Relaxed structures from a DFT study of Cr(CO)6 adsorbed on bare Mo(110)

They can include metastable forms and reference structures, such as a clean host or a free molecule. Learned potentials proposed many of the starting structures, and made any amorphous part.

A slab (C6CrMo64O6), relaxed in r2SCAN+rVV10 with the first 32 atoms held:
77
Lattice="10.8912 0 0 -3.6304 10.2683 0 0 0 28" pbc="T T F"
Mo 0.908 1.284 5
Mo 3.63 1.284 5
Mo 6.353 1.284 5
Mo 9.076 1.284 5
Mo 0 3.851 5
Mo 2.723 3.851 5
Mo 5.446 3.851 5
Mo 8.168 3.851 5
Mo -0.908 6.418 5
Mo 1.815 6.418 5
Mo 4.538 6.418 5
Mo 7.261 6.418 5
Mo -1.815 8.985 5
Mo 0.908 8.985 5
Mo 3.63 8.985 5
Mo 6.353 8.985 5
Mo 0 0 7.223
Mo 2.723 0 7.223
Mo 5.446 0 7.223
Mo 8.168 0 7.223
Mo -0.908 2.567 7.223
Mo 1.815 2.567 7.223
Mo 4.538 2.567 7.223
Mo 7.261 2.567 7.223
Mo -1.815 5.134 7.223
Mo 0.908 5.134 7.223
Mo 3.63 5.134 7.223
Mo 6.353 5.134 7.223
Mo -2.723 7.701 7.223
Mo 0 7.701 7.223
Mo 2.723 7.701 7.223
Mo 5.446 7.701 7.223
Mo 0.904 1.267 9.438
Mo 3.597 1.253 9.415
Mo 5.463 3.892 9.415
Mo 4.552 6.427 9.438
Mo 7.277 6.448 9.418
Mo -1.838 8.96 9.418
Mo 6.367 1.274 9.466
Mo 9.06 1.292 9.472
Mo 0.026 3.821 9.462
Mo 2.729 3.847 9.51
Mo 8.171 3.862 9.466
Mo -0.893 6.408 9.451
Mo 1.851 6.404 9.462
Mo 0.898 8.979 9.466
Mo 3.618 8.998 9.472
Mo 6.334 8.998 9.461
Mo 4.622 2.508 11.507
Mo 8.163 7.707 11.539
Mo 0.023 0.018 11.573
Mo 8.087 0.059 11.616
Mo -0.892 2.571 11.573
Mo -1.802 5.142 11.564
Mo 0.839 5.184 11.65
Mo 6.37 5.201 11.58
Mo -0.003 7.687 11.564
Mo 2.725 7.687 11.573
Mo 5.437 7.675 11.573
Mo -0.962 10.231 11.583
Mo 7.319 2.59 11.714
Mo 1.813 10.207 11.714
Mo 1.844 2.537 11.798
Mo 3.668 5.119 11.792
C 3.486 1.46 12.982
C 5.241 3.924 12.975
C 2.053 4.319 13.214
O 3.868 0.217 13.328
O 6.539 3.985 13.326
O 1.104 4.995 13.74
Cr 3.594 3.243 13.948
C 4.885 2.339 14.989
C 2.283 2.536 15.112
C 3.843 4.744 15.068
O 5.667 1.795 15.614
O 4.006 5.654 15.737
O 1.496 2.102 15.814

A slab (C6CrMo64O6), relaxed in r2SCAN+rVV10 with the first 32 atoms held:
77
Lattice="10.8912 0 0 -3.6304 10.2683 0 0 0 28" pbc="T T F"
Mo 0.908 1.284 5
Mo 3.63 1.284 5
Mo 6.353 1.284 5
Mo 9.076 1.284 5
Mo 0 3.851 5
Mo 2.723 3.851 5
Mo 5.446 3.851 5
Mo 8.168 3.851 5
Mo -0.908 6.418 5
Mo 1.815 6.418 5
Mo 4.538 6.418 5
Mo 7.261 6.418 5
Mo -1.815 8.985 5
Mo 0.908 8.985 5
Mo 3.63 8.985 5
Mo 6.353 8.985 5
Mo 0 0 7.223
Mo 2.723 0 7.223
Mo 5.446 0 7.223
Mo 8.168 0 7.223
Mo -0.908 2.567 7.223
Mo 1.815 2.567 7.223
Mo 4.538 2.567 7.223
Mo 7.261 2.567 7.223
Mo -1.815 5.134 7.223
Mo 0.908 5.134 7.223
Mo 3.63 5.134 7.223
Mo 6.353 5.134 7.223
Mo -2.723 7.701 7.223
Mo 0 7.701 7.223
Mo 2.723 7.701 7.223
Mo 5.446 7.701 7.223
Mo 0.893 1.257 9.424
Mo 3.619 1.275 9.445
Mo 2.704 3.806 9.413
Mo 8.158 3.883 9.44
Mo 4.565 6.45 9.41
Mo 7.262 6.432 9.442
Mo 6.377 9.009 9.418
Mo 6.329 1.308 9.484
Mo 9.066 1.288 9.45
Mo -0.003 3.839 9.461
Mo 5.436 3.854 9.515
Mo -0.886 6.418 9.464
Mo 1.802 6.424 9.466
Mo -1.795 8.966 9.461
Mo 0.924 8.978 9.471
Mo 3.644 8.986 9.457
Mo 3.531 5.193 11.511
Mo -3.614 10.26 11.539
Mo 2.724 0.023 11.576
Mo 1.837 2.512 11.585
Mo 7.351 2.507 11.646
Mo 9.915 2.55 11.572
Mo 9.081 5.112 11.569
Mo 0.073 7.639 11.612
Mo 5.512 7.704 11.576
Mo 8.143 7.666 11.573
Mo 4.576 10.247 11.558
Mo 1.819 10.264 11.557
Mo 0.816 5.105 11.721
Mo 2.707 7.768 11.71
Mo 6.3 5.087 11.816
Mo 4.497 2.591 11.854
C 2.861 3.819 13.011
C 4.599 6.305 12.98
C 6.007 3.496 13.163
O 1.565 3.736 13.339
O 4.249 7.559 13.31
O 6.224 2.213 13.409
Cr 4.472 4.579 13.994
C 3.16 5.423 15.039
C 5.746 5.429 15.107
C 4.258 3.107 15.162
O 2.35 5.933 15.662
O 6.495 5.983 15.767
O 4.088 2.223 15.864

A slab (C6CrMo64O6), relaxed in r2SCAN+rVV10 with the first 32 atoms held:
77
Lattice="10.8912 0 0 -3.6304 10.2683 0 0 0 28" pbc="T T F"
Mo 0.908 1.284 5
Mo 3.63 1.284 5
Mo 6.353 1.284 5
Mo 9.076 1.284 5
Mo 0 3.851 5
Mo 2.723 3.851 5
Mo 5.446 3.851 5
Mo 8.168 3.851 5
Mo -0.908 6.418 5
Mo 1.815 6.418 5
Mo 4.538 6.418 5
Mo 7.261 6.418 5
Mo -1.815 8.985 5
Mo 0.908 8.985 5
Mo 3.63 8.985 5
Mo 6.353 8.985 5
Mo 0 0 7.223
Mo 2.723 0 7.223
Mo 5.446 0 7.223
Mo 8.168 0 7.223
Mo -0.908 2.567 7.223
Mo 1.815 2.567 7.223
Mo 4.538 2.567 7.223
Mo 7.261 2.567 7.223
Mo -1.815 5.134 7.223
Mo 0.908 5.134 7.223
Mo 3.63 5.134 7.223
Mo 6.353 5.134 7.223
Mo -2.723 7.701 7.223
Mo 0 7.701 7.223
Mo 2.723 7.701 7.223
Mo 5.446 7.701 7.223
Mo 0.929 1.284 9.433
Mo 3.641 1.311 9.42
Mo 6.36 1.28 9.441
Mo 5.431 3.829 9.42
Mo 7.22 6.393 9.418
Mo 9.111 1.275 9.454
Mo 8.157 3.843 9.453
Mo 0.005 3.851 9.456
Mo 2.715 3.864 9.46
Mo -0.903 6.414 9.467
Mo 1.804 6.434 9.463
Mo 4.545 6.4 9.456
Mo -1.815 8.999 9.453
Mo 0.895 8.995 9.472
Mo 3.648 8.964 9.455
Mo 6.362 8.982 9.507
Mo 4.534 2.563 11.54
Mo 5.454 0.013 11.563
Mo 2.732 0.074 11.601
Mo 8.079 0.102 11.629
Mo -0.87 2.542 11.571
Mo 1.822 2.534 11.577
Mo 7.268 2.594 11.574
Mo -1.742 5.085 11.588
Mo 6.345 5.086 11.634
Mo 0.878 5.185 11.602
Mo 3.628 5.163 11.563
Mo 8.176 7.527 11.594
Mo 2.729 7.725 11.575
Mo 0.031 7.72 11.714
Mo 5.42 7.755 11.769
Mo -3.596 10.245 11.787
C -2.054 8.994 12.95
C 6.724 6.662 13.167
C 5.707 9.616 13.228
O -0.751 9.08 13.304
O 6.602 5.48 13.665
O 4.706 10.237 13.72
Cr 7.158 8.457 13.975
C -2.545 7.386 14.981
C -3.237 9.933 15.05
C 5.795 7.992 15.192
O -1.836 6.715 15.57
O 0.71 0.55 15.696
O 4.964 7.707 15.918

A slab (C6CrMo64O6), relaxed in rev-vdW-DF2 with the first 32 atoms held:
77
Lattice="10.9054 0 0 -3.6351 10.2817 0 0 0 28.0364" pbc="T T F"
Mo 0.909 1.286 5.007
Mo 3.635 1.286 5.007
Mo 6.361 1.286 5.007
Mo 9.088 1.286 5.007
Mo 0 3.856 5.007
Mo 2.727 3.856 5.007
Mo 5.453 3.856 5.007
Mo 8.179 3.856 5.007
Mo -0.909 6.426 5.007
Mo 1.817 6.426 5.007
Mo 4.544 6.426 5.007
Mo 7.27 6.426 5.007
Mo -1.817 8.997 5.007
Mo 0.909 8.997 5.007
Mo 3.635 8.997 5.007
Mo 6.361 8.997 5.007
Mo 0 0 7.232
Mo 2.727 0 7.232
Mo 5.453 0 7.232
Mo 8.179 0 7.232
Mo -0.909 2.57 7.232
Mo 1.817 2.57 7.232
Mo 4.544 2.57 7.232
Mo 7.27 2.57 7.232
Mo -1.817 5.141 7.232
Mo 0.909 5.141 7.232
Mo 3.635 5.141 7.232
Mo 6.361 5.141 7.232
Mo -2.727 7.711 7.232
Mo 0 7.711 7.232
Mo 2.727 7.711 7.232
Mo 5.453 7.711 7.232
Mo 0.906 1.27 9.449
Mo 3.602 1.255 9.424
Mo 5.47 3.897 9.424
Mo 4.557 6.434 9.449
Mo 7.286 6.457 9.426
Mo -1.842 8.971 9.425
Mo 6.376 1.275 9.48
Mo 9.072 1.293 9.483
Mo 0.027 3.824 9.474
Mo 2.733 3.851 9.529
Mo 8.18 3.864 9.478
Mo -0.894 6.415 9.459
Mo 1.856 6.411 9.474
Mo 0.901 8.992 9.478
Mo 3.622 9.009 9.483
Mo 6.342 9.01 9.473
Mo 4.631 2.509 11.523
Mo 0.022 0.018 11.586
Mo 8.1 0.056 11.633
Mo -0.89 2.573 11.594
Mo -1.806 5.151 11.574
Mo 6.378 5.207 11.591
Mo -0.006 7.697 11.574
Mo 2.73 7.693 11.594
Mo 5.443 7.684 11.586
Mo 8.176 7.714 11.552
Mo -0.966 10.243 11.591
Mo 7.335 2.591 11.729
Mo 0.837 5.192 11.658
Mo 1.819 10.213 11.729
Mo 1.843 2.546 11.818
Mo 3.667 5.125 11.818
C 3.485 1.461 12.994
C 5.238 3.938 12.993
C 2.052 4.333 13.228
O 3.872 0.208 13.341
O 6.548 3.99 13.341
O 1.092 5.011 13.756
Cr 3.593 3.243 13.968
C 4.877 2.332 15.018
C 2.272 2.523 15.121
C 3.842 4.731 15.117
O 5.652 1.781 15.662
O 1.479 2.075 15.823
O 4.008 5.628 15.816

A slab (C6CrMo64O6), relaxed in vdW-DF2 with the first 32 atoms held:
77
Lattice="11.1831 0 0 -3.7277 10.5435 0 0 0 28.7504" pbc="T T F"
Mo 0.932 1.318 5.134
Mo 3.727 1.318 5.134
Mo 6.523 1.318 5.134
Mo 9.319 1.318 5.134
Mo 0 3.954 5.134
Mo 2.796 3.954 5.134
Mo 5.592 3.954 5.134
Mo 8.387 3.954 5.134
Mo -0.932 6.59 5.134
Mo 1.864 6.59 5.134
Mo 4.66 6.59 5.134
Mo 7.456 6.59 5.134
Mo -1.864 9.226 5.134
Mo 0.932 9.226 5.134
Mo 3.727 9.226 5.134
Mo 6.523 9.226 5.134
Mo 0 0 7.417
Mo 2.796 0 7.417
Mo 5.592 0 7.417
Mo 8.387 0 7.417
Mo -0.932 2.636 7.417
Mo 1.864 2.636 7.417
Mo 4.66 2.636 7.417
Mo 7.456 2.636 7.417
Mo -1.864 5.272 7.417
Mo 0.932 5.272 7.417
Mo 3.727 5.272 7.417
Mo 6.523 5.272 7.417
Mo -2.796 7.907 7.417
Mo 0 7.907 7.417
Mo 2.796 7.907 7.417
Mo 5.592 7.907 7.417
Mo 0.929 1.302 9.69
Mo 3.692 1.286 9.669
Mo 6.536 1.309 9.726
Mo 9.302 1.327 9.725
Mo 0.03 3.922 9.719
Mo 5.61 3.998 9.67
Mo 8.386 3.966 9.726
Mo -0.913 6.577 9.706
Mo 1.905 6.571 9.72
Mo 4.675 6.598 9.688
Mo 7.473 6.622 9.668
Mo -1.888 9.199 9.668
Mo 0.92 9.223 9.725
Mo 3.714 9.239 9.725
Mo 6.503 9.24 9.715
Mo 2.802 3.95 9.775
Mo 4.743 2.579 11.827
Mo 8.385 7.909 11.85
Mo 0.027 0.012 11.88
Mo 8.295 0.065 11.935
Mo -0.904 2.633 11.889
Mo -1.851 5.287 11.866
Mo 6.526 5.356 11.896
Mo -0.01 7.89 11.865
Mo 2.807 7.885 11.888
Mo 5.589 7.876 11.88
Mo -1.012 10.513 11.895
Mo 7.534 2.643 12.021
Mo 0.862 5.322 11.96
Mo 1.883 10.469 12.02
Mo 1.872 2.614 12.111
Mo 3.752 5.271 12.114
C 3.546 1.532 13.329
C 5.342 4.045 13.333
C 2.132 4.463 13.601
O 3.947 0.276 13.666
O 6.659 4.09 13.669
O 1.164 5.117 14.125
Cr 3.69 3.33 14.383
C 5.024 2.365 15.441
C 2.322 2.582 15.564
C 3.967 4.851 15.583
O 5.808 1.801 16.063
O 1.519 2.124 16.248
O 4.149 5.747 16.279
